Relaxed surfaces of Ca3Ga3N5 (P-1)

Miller indices refer to the conventional cell with roughly a = 5.8 Å, b = 6.7 Å, c = 8.3 Å, alpha = 107.4°, beta = 105.8°, gamma = 95.2°. A slab's termination, or an adsorbate's site, needn't be the most stable one. Unless it was free, the lattice is the bulk crystal's, which may come from another functional.

A (10-1) slab (12 Ca, 12 Ga and 20 N atoms), relaxed in LDA:
44
Lattice="6.7374 0 0 -2.9246 8.1029 0 0 0 25.1714" pbc="T T F"
Ca 2.825 6.835 7.701
N 4.416 0.774 7.843
Ga 3.594 2.43 7.936
N 3.962 4.299 8.103
Ca -0.557 3.902 8.641
N 1.016 5.712 8.798
Ca -0.297 7.717 8.778
N 2.003 2.467 8.998
Ga 2.347 4.357 9.177
N -2.64 7.937 9.264
Ga 5.315 0.775 9.56
Ga 0.874 1.523 10.196
N -0.849 2.435 10.435
Ga 1.047 6.081 10.74
N 1.355 8.016 10.949
Ca 3.576 2.565 11.096
N 2.382 4.728 11.138
Ca 4.03 6.506 11.084
N -0.574 6.031 11.761
N 1.513 1.257 11.971
Ga -0.164 7.927 12.169
Ca -0.083 3.749 12.28
Ca 5.806 0.769 12.892
Ga 2.962 4.694 13.002
N 4.21 3.262 13.2
N 3.372 6.59 13.411
N 0.416 7.893 14.034
Ca 2.147 1.954 14.076
Ca -1.232 6.115 14.087
N 1.444 4.605 14.222
Ga 1.751 6.54 14.432
N -0.166 2.083 14.736
Ga 4.849 2.995 14.976
Ga 0.408 3.743 15.611
N -1.299 4.684 15.907
Ga 3.376 0.161 15.994
N 3.719 2.052 16.173
Ca 3.095 4.904 16.394
N 1.782 6.909 16.374
Ca 6.279 0.616 16.53
N 1.761 0.219 17.068
Ga 2.129 2.089 17.236
N 1.307 3.744 17.328
Ca -0.027 5.786 17.471

A (100) slab (12 Ca, 12 Ga and 20 N atoms), relaxed in LDA:
44
Lattice="6.7374 0 0 -2.4173 7.8889 0 0 0 24.815" pbc="T T F"
N 2.776 2.751 7.478
Ca 0.178 1.095 7.87
Ca 0.308 6.841 8.085
N 4.683 0.396 8.206
Ga 1.54 3.748 8.313
Ca 4.514 4.15 8.39
N -1.979 6.493 8.398
Ga 3.415 1.607 8.847
N -0.156 3.241 8.925
Ga 2.975 6.813 9.115
N 1.699 5.367 9.336
N 1.942 0.648 9.823
Ga -1.533 7.003 10.262
N 3.849 2.751 10.454
Ga 0.293 4.424 10.463
Ca 5.912 1.782 10.697
N 3.447 7.307 11.016
Ga 2.283 1.964 11.224
N -0.788 5.671 11.347
Ca 3.501 4.785 11.544
Ca 1.119 7.241 11.474
N 0.885 3.144 11.842
N 2.42 0.972 12.973
Ca -0.231 4.764 13.341
Ca 4.124 7.22 13.271
N 1.676 6.334 13.468
Ga 1.022 2.152 13.591
N 4.179 4.698 13.799
Ca 4.13 2.334 14.118
N 6.194 1.365 14.361
Ga 0.595 7.581 14.352
Ga 2.421 5.001 14.553
N 1.364 3.468 14.992
N -0.811 6.637 15.479
Ga 4.651 5.192 15.7
N 3.462 0.875 15.89
Ga -0.109 2.509 15.968
N 2.867 5.512 16.417
Ca 3.111 7.855 16.425
Ga 1.765 0.368 16.502
N 5.36 3.72 16.609
Ca 0.58 5.164 16.73
Ca 3.127 3.02 16.945
N 0.53 1.365 17.337

A (21-2) slab (30 Ca, 30 Ga and 50 N atoms), relaxed in LDA:
110
Lattice="8.6146 0 0 -1.7428 13.4709 0 0 0 26.6637" pbc="T T F"
Ca 1.635 13.005 7.316
Ga 0.937 1.892 7.768
N 8.32 0.49 7.92
Ca 5.552 11.745 8.016
Ga 7.548 4.453 8.118
N 6.266 9.422 8.147
Ga -0.56 9.807 8.156
N 0.631 3.625 8.276
N -0.561 6.209 8.337
Ca 3.067 8.224 8.296
N 0.045 11.641 8.341
N 3.233 11.732 8.293
Ca 3.531 3.614 8.372
N 5.824 3.875 8.399
N 3.017 5.947 8.451
N 2.547 1.224 8.581
Ca 5.795 6.633 8.627
Ga 1.222 5.537 8.674
N 1.048 9.09 8.847
Ca 6.817 1.772 9.115
Ga 1.703 10.862 9.066
Ga -0.628 13.28 9.081
Ga 5.745 9.538 9.987
Ca -0.097 7.583 10.128
N 4.365 8.171 10.218
Ga 3.655 12.152 10.171
Ga 5.648 4.038 10.345
N 5.342 11.293 10.643
N 5.902 0.436 10.676
Ca 1.036 2.91 10.727
N 3.85 3.519 10.691
Ca 3.335 5.979 10.72
Ca 3.52 0.917 10.895
N 0.952 5.532 10.873
N 1.983 11.472 10.902
N -0.938 13.446 10.924
N 6.088 5.845 10.981
Ca -0.455 11.028 11.035
N 7.314 3.239 11.078
Ga 5.835 13.065 11.328
N 7.056 8.939 11.388
Ga 7.795 5.05 11.49
Ga 5.669 7.6 11.624
Ca 3.045 9.431 11.702
Ca 6.213 1.819 12.513
Ga 3.439 3.689 12.541
Ga 1.27 6.189 12.717
N 2.073 2.33 12.799
Ga 1.769 11.721 12.81
N 1.776 8.021 13.024
Ca 1.191 0.172 13.158
Ca 5.663 10.405 13.172
N 2.957 5.385 13.304
N 0.027 11.118 13.258
N 5.632 13.252 13.291
N 3.934 0.071 13.36
N -0.483 5.674 13.373
N 5.122 7.808 13.406
Ca 5.7 5.283 13.506
Ca -0.514 8.521 13.492
N 3.373 10.905 13.64
N 4.819 3.125 13.865
Ga 3.38 7.205 13.854
Ga 3.878 12.737 13.947
Ga 3.453 1.766 14.123
Ca 0.678 3.637 14.15
Ca 2.104 9.495 14.962
Ga -0.521 11.326 15.04
Ga 7.711 0.405 15.174
Ga -0.687 5.861 15.335
N 6.707 9.987 15.276
N 8.192 2.216 15.586
Ca 5.603 7.899 15.629
N 6.086 5.48 15.74
N -0.939 13.081 15.683
Ca 3.371 4.538 15.769
N 3.166 7.454 15.762
N 4.197 13.394 15.791
Ca 5.855 2.546 15.937
Ca 1.813 12.947 15.943
N 3.041 1.936 15.972
N 0.989 5.019 15.988
N -0.194 7.633 16.021
Ga 1.243 1.418 16.319
N 0.784 10.755 16.446
Ga 1.494 6.774 16.493
Ca 5.245 11.343 16.536
Ga -0.596 9.388 16.677
Ca 0.075 3.683 17.549
Ga 5.776 5.646 17.583
Ga 3.446 8.064 17.597
N 4.1 9.836 17.817
Ca -0.647 12.293 18.036
Ga 3.927 13.389 17.99
N 4.344 4.232 18.083
N 2.132 12.979 18.213
N 1.067 1.58 18.265
Ca 3.36 1.842 18.291
N 5.103 7.285 18.323
N 5.709 12.717 18.327
N 6.261 1.83 18.387
N 1.916 7.194 18.37
Ca 2.082 10.702 18.368
Ga 7.958 1.003 18.546
Ga 5.709 9.119 18.508
N -1.118 9.504 18.517
Ca -0.403 7.181 18.647
N 7.185 4.965 18.744
Ga 5.955 3.563 18.896
Ca 3.513 5.921 19.348

A (-111) slab (18 Ca, 18 Ga and 30 N atoms), relaxed in LDA:
66
Lattice="8.4853 0 0 0.01 8.6146 0 0 0 26.2347" pbc="T T F"
Ca 5.798 1.294 7.5
N 5.869 7.088 7.518
Ca 1.113 3.293 7.944
N 5.397 3.571 7.878
Ga 5.129 5.404 7.918
Ca 8.042 7.116 8.115
N 7.751 1.808 8.526
N 1.536 8.214 8.784
Ga 7.009 3.533 8.903
N 8.472 4.943 8.903
Ga 2.962 0.753 8.958
Ga 5.259 7.487 9.303
N 4.704 0.702 9.43
Ga 0.582 1.043 9.632
N 4.212 5.845 9.603
N 2.146 2.341 9.656
Ca 4.205 3.483 10.091
Ca 2.091 6.464 10.103
Ga 7.574 5.518 10.529
N 6.779 7.28 10.563
N 6.665 3.843 10.834
Ca 6.385 1.165 10.881
Ca 0.71 3.378 11.403
N 0.31 0.852 11.503
N 0.362 5.927 11.928
Ca 4.978 6.161 11.854
Ca 2.898 1.02 12.003
Ga 8.11 7.71 11.986
N 3.062 7.288 12.45
N 5.024 2.032 12.543
N 2.617 3.894 12.519
Ga 6.474 3.426 12.707
Ga 2.045 5.66 12.832
Ga 0.086 1.219 13.403
Ga 4.142 3.453 13.528
N 7.999 2.985 13.715
N 5.592 4.847 13.692
N 7.564 8.205 13.785
Ca 7.718 5.859 14.231
Ga 2.516 7.784 14.249
N 1.769 0.952 14.307
Ca 5.638 0.718 14.381
N 1.821 6.027 14.732
Ca 1.421 3.501 14.831
N 3.951 3.036 15.401
Ca 4.231 5.715 15.354
Ga 3.042 1.361 15.705
N 3.847 8.214 15.671
Ca 0.039 0.415 16.131
Ca 6.411 3.396 16.144
N 6.404 1.034 16.632
N 8.47 4.538 16.578
Ga 1.549 5.836 16.603
N 5.912 6.178 16.805
Ga 5.367 8.007 16.931
N 2.144 1.937 17.331
Ga 3.607 3.346 17.331
Ga 7.654 6.126 17.276
N 0.604 7.279 17.451
N 2.865 5.071 17.709
Ca 2.584 8.377 18.12
Ga 5.487 1.476 18.317
Ca 1.018 3.586 18.291
N 5.219 3.308 18.357
Ca 4.818 5.585 18.734
N 4.757 8.406 18.717
